Relaxed structures from a DFT study of gaseous HfCl3(NH3); name: amminetrichlorohafnium

They can include metastable forms and fragments. An ion may have rearranged or come apart. Learned potentials proposed many of the starting structures.

The neutral form of HfCl3(NH3) (3 Cl, 3 H, 1 Hf and 1 N atoms, doublet), relaxed in ωB97X-D3(BJ):
8
pbc="F F F"
Hf -0.736 0.685 0.584
Cl 0.47 -0.219 2.421
Cl -2.234 -0.199 -1.034
Cl -1.427 2.851 1.148
N 0.809 -0.615 -0.643
H 0.596 -1.601 -0.503
H 1.765 -0.467 -0.333
H 0.756 -0.434 -1.64

The cation of HfCl3(NH3) (3 Cl, 3 H, 1 Hf and 1 N atoms, charge +1, singlet), relaxed in ωB97X-D3(BJ):
8
pbc="F F F"
Hf -0.807 0.404 0.628
Cl -0.284 -0.449 2.681
Cl -2.667 -0.474 -0.366
Cl -0.513 2.655 0.375
N 0.852 -0.426 -0.662
H 0.812 -1.445 -0.745
H 1.78 -0.205 -0.295
H 0.827 -0.06 -1.616

The anion of HfCl3(NH3) (3 Cl, 3 H, 1 Hf and 1 N atoms, charge -1, singlet), relaxed in ωB97X-D3(BJ):
8
pbc="F F F"
Hf -0.567 0.843 0.45
Cl 0.997 0.305 2.252
Cl -1.703 0.599 -1.701
Cl -1.769 2.692 1.412
N 0.663 -0.905 -0.52
H 0.114 -1.716 -0.221
H 1.599 -0.968 -0.139
H 0.666 -0.85 -1.532
